Relaxed structures: Pca21 HfO2(110) on R-3 MgTiO3(10-14)

1 cell of HfO2(110) on 1 of MgTiO3(10-14), with [001] along [1-210]; the film is strained by +2.5% and +0.1% in the plane and −0.7% along its normal. The learned potential PET-MAD placed the film on the substrate, for up to three pairs of terminations. DFT then relaxed up to 6 Å on each side of the interface, with the rest of the substrate held and the rest of the film rigid, and the same atoms of each slab alone.

The interface (20 Hf, 14 Mg, 82 O and 14 Ti atoms), relaxed in r2SCAN+rVV10:
130
Lattice="5.0446 0 0 0 7.4233 0 0 0 50.4" pbc="T T F"
O 1.511 0.132 7.016
O 4.233 1.174 7.665
O 0.624 4.9 7.69
Ti 0.158 6.671 7.992
Mg 0.089 2.909 8.134
Ti 2.603 0.723 8.314
Mg 2.415 4.56 8.578
O 3.389 6.304 8.63
O 1.931 2.525 8.689
O 1.003 7.198 9.514
O 4.057 3.638 9.658
O 3.237 0.958 10.39
O 1.683 4.57 10.461
Ti 2.542 2.631 10.7
Mg 2.542 6.423 10.706
Mg 0.012 0.454 11.151
Ti 0.001 4.191 11.154
O 0.852 2.289 11.417
O 4.348 5.884 11.478
O 3.515 3.225 12.189
O 1.538 7.025 12.371
O 4.203 0.549 13.119
O 0.697 4.377 13.106
Mg 0 2.377 13.422
Ti 0 6.082 13.43
Ti 2.522 0.181 13.851
Mg 2.522 3.886 13.86
O 1.826 1.886 14.175
O 3.364 5.715 14.162
O 0.984 6.661 14.91
O 4.061 3.03 15.079
O 3.219 0.382 15.814
O 1.681 3.977 15.827
Ti 2.522 2.087 16.138
Mg 2.522 5.805 16.13
Ti 0 3.61 16.559
Mg 0 7.314 16.568
O 0.842 1.719 16.871
O 4.348 5.314 16.883
O 3.506 2.666 17.618
O 1.538 6.458 17.787
O 0.697 3.81 18.522
O 4.203 7.405 18.535
Mg 0 1.81 18.838
Ti 0 5.515 18.846
Mg 2.522 3.319 19.276
Ti 2.522 7.038 19.268
O 1.826 1.319 19.592
O 3.364 5.147 19.579
O 0.993 6.096 20.313
O 4.048 2.433 20.522
O 1.69 3.41 21.25
O 3.236 7.244 21.238
Ti 2.548 1.505 21.595
Mg 2.52 5.257 21.554
Ti 0.051 2.984 21.961
Mg 0.028 6.777 21.964
O 4.373 4.741 22.221
O 0.828 1.158 22.256
O 3.441 2.07 23.12
O 1.551 5.987 23.188
O 0.634 3.167 23.885
Ti 4.934 4.911 24.087
O 4.162 6.837 24.054
Mg 4.949 1.272 24.367
Mg 2.41 2.802 24.793
Ti 2.496 6.409 24.781
O 3.384 4.541 24.913
O 1.739 0.794 25.105
O 1.057 5.175 25.443
O 4.576 1.795 26.516
O 2.653 6.514 26.823
Hf 1.279 0.839 27.154
O 2.112 2.905 27.161
Hf 1.325 4.849 27.355
O 0.203 6.609 27.411
O 4.629 4.352 28.201
Hf 3.822 2.56 28.404
O 2.59 0.795 28.818
Hf 3.84 6.553 28.771
O 0.11 1.145 29.019
O 2.271 5.25 29.073
O 2.833 2.932 30.312
O 4.826 5.995 30.441
Hf 1.475 1.315 30.687
O 0.352 3.156 30.738
Hf 1.493 4.816 30.887
O 2.307 6.888 31.208
O 4.761 0.952 31.799
Hf 4.032 2.98 32.247
Hf 4.045 6.568 32.369
O 2.787 4.694 32.5
O 2.239 1.874 32.605
O 0.251 4.834 32.638
O 2.775 6.887 34.024
O 4.761 2.423 34.056
O 0.263 7.026 34.162
Hf 1.523 5.149 34.295
Hf 1.508 1.318 34.414
O 2.222 3.317 34.891
O 4.745 4.84 35.36
Hf 4.032 6.842 35.838
Hf 4.045 3.007 35.96
O 2.787 1.133 36.091
O 0.251 1.273 36.23
O 2.239 5.736 36.196
O 2.775 3.326 37.615
O 4.761 6.285 37.647
O 0.263 3.465 37.753
Hf 1.523 1.588 37.886
Hf 1.508 5.18 38.005
O 2.222 7.179 38.482
O 4.752 1.283 38.957
Hf 4.006 3.317 39.381
Hf 4.064 6.851 39.523
O 2.789 5.005 39.678
O 2.245 2.174 39.808
O 0.252 5.126 39.852
O 4.814 2.779 41.187
O 2.805 7.214 41.188
O 0.272 7.28 41.326
Hf 1.506 1.57 41.647
Hf 1.527 5.462 41.654
O 2.252 3.605 42.093
Hf 4.073 3.163 42.932
O 4.854 5.111 42.852
Hf 3.956 7.191 42.915
O 2.832 1.467 43.172
O 0.2 1.553 43.386
O 2.383 6.089 43.376

The strained slab of Pca21 HfO2(110) alone (20 Hf and 40 O atoms), relaxed in r2SCAN+rVV10:
60
Lattice="5.0446 0 0 0 7.4233 0 0 0 30.24" pbc="T T F"
O 4.894 2.063 6.875
O 2.715 6.578 6.866
O 0.301 6.689 7.093
Hf 1.421 0.96 7.336
Hf 1.535 4.979 7.314
O 2.321 3.04 7.422
O 4.767 4.546 8.158
Hf 4.042 2.691 8.6
Hf 4.015 6.578 8.605
O 2.784 0.865 8.926
O 0.268 0.948 9.066
O 2.276 5.372 9.061
O 2.771 3.025 10.396
O 4.758 5.974 10.442
O 0.262 3.15 10.575
Hf 1.537 1.296 10.724
Hf 1.481 4.837 10.865
O 2.219 6.868 11.297
O 4.742 0.974 11.781
Hf 4.029 2.976 12.24
Hf 4.042 6.564 12.362
O 2.784 4.69 12.493
O 2.236 1.87 12.598
O 0.248 4.829 12.632
O 4.758 2.419 14.049
O 2.772 6.883 14.017
O 0.26 7.022 14.155
Hf 1.52 5.145 14.288
Hf 1.506 1.314 14.407
O 2.219 3.313 14.884
O 4.742 4.836 15.354
Hf 4.029 6.838 15.832
Hf 4.042 3.003 15.953
O 2.784 1.129 16.085
O 0.248 1.268 16.223
O 2.236 5.732 16.189
O 2.772 3.322 17.608
O 4.758 6.281 17.641
O 0.26 3.461 17.746
Hf 1.52 1.584 17.879
Hf 1.506 5.176 17.998
O 2.219 7.175 18.475
O 4.749 1.279 18.95
Hf 4.003 3.313 19.374
Hf 4.061 6.846 19.516
O 2.786 5 19.671
O 2.242 2.17 19.802
O 0.249 5.122 19.845
O 4.811 2.775 21.181
O 2.802 7.209 21.181
O 0.269 7.275 21.319
Hf 1.503 1.565 21.64
Hf 1.524 5.458 21.647
O 2.249 3.6 22.087
O 4.851 5.107 22.846
Hf 4.07 3.158 22.926
Hf 3.953 7.187 22.909
O 2.829 1.463 23.165
O 0.197 1.549 23.379
O 2.38 6.084 23.369

The interface (20 Hf, 14 Mg, 82 O and 14 Ti atoms), relaxed in r2SCAN+rVV10:
130
Lattice="5.0446 0 0 0 7.4233 0 0 0 50.4" pbc="T T F"
O 1.511 0.132 6.684
O 4.233 1.174 7.334
O 0.624 4.9 7.359
Ti 0.158 6.671 7.66
Mg 0.089 2.909 7.803
Ti 2.603 0.723 7.982
Mg 2.415 4.56 8.246
O 3.389 6.304 8.298
O 1.931 2.525 8.357
O 1.003 7.198 9.182
O 4.057 3.638 9.326
O 3.237 0.958 10.059
O 1.683 4.57 10.129
Ti 2.542 2.631 10.368
Mg 2.542 6.423 10.375
Mg 0.012 0.454 10.819
Ti 0.001 4.191 10.822
O 0.852 2.289 11.086
O 4.348 5.884 11.146
O 3.515 3.225 11.858
O 1.538 7.025 12.039
O 4.203 0.549 12.787
O 0.697 4.377 12.774
Mg 0 2.377 13.09
Ti 0 6.082 13.098
Ti 2.522 0.181 13.52
Mg 2.522 3.886 13.528
O 1.826 1.886 13.844
O 3.364 5.715 13.831
O 0.984 6.661 14.579
O 4.061 3.03 14.748
O 3.219 0.382 15.482
O 1.681 3.977 15.495
Ti 2.522 2.087 15.807
Mg 2.522 5.805 15.798
Ti 0 3.61 16.228
Mg 0 7.314 16.236
O 0.842 1.719 16.539
O 4.348 5.314 16.552
O 3.506 2.666 17.287
O 1.538 6.458 17.456
O 0.697 3.81 18.191
O 4.203 7.405 18.203
Mg 0 1.81 18.506
Ti 0 5.515 18.515
Mg 2.522 3.319 18.945
Ti 2.522 7.038 18.936
O 3.364 5.147 19.247
O 1.826 1.319 19.26
O 0.991 6.091 19.988
O 4.055 2.442 20.181
O 1.683 3.418 20.902
O 3.23 7.245 20.914
Ti 2.553 1.524 21.269
Mg 2.521 5.268 21.254
Ti 0.044 2.998 21.629
Mg 0.02 6.789 21.605
O 0.822 1.153 21.938
O 4.37 4.751 21.947
O 3.459 2.102 22.741
O 1.551 6.003 22.904
O 0.754 3.181 23.53
Ti 0.119 4.97 23.711
O 4.119 6.818 23.812
Mg 4.982 1.296 23.877
Ti 2.49 6.471 24.714
Mg 2.497 2.857 24.867
O 3.812 4.487 24.976
O 1.383 0.48 25.089
O 1.326 5.047 25.154
O 4.133 1.92 25.637
Hf 0.018 4.24 26.6
O 3.236 6.579 26.59
Hf 4.85 0.448 26.752
O 1.588 3.002 26.764
O 0.641 6.024 27.301
O 1.096 0.861 28.298
O 4.088 3.698 28.263
O 3.602 0.931 28.462
Hf 2.27 6.476 28.516
Hf 2.299 2.631 28.662
O 1.622 4.561 29.152
O 4.064 6.121 29.617
Hf 4.832 0.733 30.131
Hf 4.802 4.324 30.211
O 1.02 2.424 30.374
O 1.542 7.018 30.439
O 3.557 2.596 30.491
O 4.074 0.163 31.904
O 1.015 4.627 31.871
O 3.527 4.766 32.01
Hf 2.267 2.889 32.142
Hf 2.282 6.481 32.261
O 1.569 1.057 32.738
O 4.09 2.58 33.208
Hf 4.803 4.582 33.686
Hf 4.79 0.748 33.807
O 1.004 6.296 33.939
O 1.551 3.476 34.044
O 3.539 6.436 34.077
O 1.015 1.066 35.463
O 4.074 4.026 35.495
O 3.527 1.205 35.601
Hf 2.267 6.751 35.734
Hf 2.282 2.92 35.852
O 1.569 4.92 36.33
O 4.09 6.442 36.799
Hf 4.803 1.021 37.277
Hf 4.79 4.61 37.399
O 1.004 2.735 37.53
O 1.551 7.338 37.635
O 3.539 2.875 37.668
O 1.035 4.885 39.047
O 4.064 0.498 39.105
O 3.544 5.093 39.173
Hf 2.295 3.159 39.325
Hf 2.33 6.82 39.41
O 1.567 1.39 40.012
O 4.128 2.913 40.412
Hf 4.851 4.905 40.825
O 1.041 6.587 41.06
Hf 4.737 1.086 41.157
O 1.689 3.881 41.246
O 3.573 6.725 41.302
O 3.182 1.569 42.742
O 4.378 4.317 42.672
Hf 2.147 7.147 42.751
O 0.645 0.957 42.898
Hf 2.639 3.598 42.92
O 2.077 5.395 43.705

The strained slab of Pca21 HfO2(110) alone (20 Hf and 40 O atoms), relaxed in r2SCAN+rVV10:
60
Lattice="5.0446 0 0 0 7.4233 0 0 0 32" pbc="T T F"
O 4.601 2.119 7.077
Hf 0.103 3.924 7.846
O 3.195 6.537 7.885
Hf 4.681 0.367 8.028
O 1.848 3.229 8.113
O 0.681 5.946 8.073
O 1.058 0.799 9.472
O 4.226 3.628 9.527
Hf 2.22 6.42 9.618
O 3.57 0.925 9.712
Hf 2.331 2.607 9.944
O 1.633 4.596 10.388
O 4.113 6.125 10.753
Hf 4.859 0.702 11.36
Hf 4.83 4.357 11.444
O 1.03 2.419 11.604
O 3.57 2.629 11.727
O 1.56 7.026 11.668
O 4.084 0.177 13.133
O 1.026 4.641 13.101
O 3.538 4.78 13.239
Hf 2.278 2.903 13.372
Hf 2.292 6.495 13.491
O 1.579 1.071 13.968
O 4.101 2.594 14.437
Hf 4.813 4.596 14.915
Hf 4.801 0.762 15.037
O 1.014 6.31 15.168
O 1.562 3.49 15.273
O 3.55 6.45 15.306
O 1.026 1.08 16.692
O 4.084 4.04 16.724
O 3.538 1.219 16.83
Hf 2.278 6.765 16.963
Hf 2.292 2.934 17.082
O 1.579 4.933 17.559
O 4.101 6.456 18.029
Hf 4.813 1.035 18.506
Hf 4.801 4.624 18.628
O 1.014 2.749 18.76
O 3.55 2.889 18.898
O 1.562 7.352 18.864
O 4.075 0.512 20.334
O 1.046 4.899 20.276
O 3.555 5.107 20.402
Hf 2.306 3.173 20.554
Hf 2.341 6.833 20.639
O 1.578 1.404 21.241
O 4.139 2.927 21.642
Hf 4.862 4.919 22.055
O 1.052 6.601 22.289
Hf 4.748 1.1 22.386
O 1.7 3.895 22.476
O 3.584 6.739 22.532
O 4.389 4.331 23.901
O 3.193 1.583 23.971
Hf 2.157 7.161 23.98
O 0.656 0.97 24.127
Hf 2.65 3.612 24.149
O 2.088 5.409 24.934
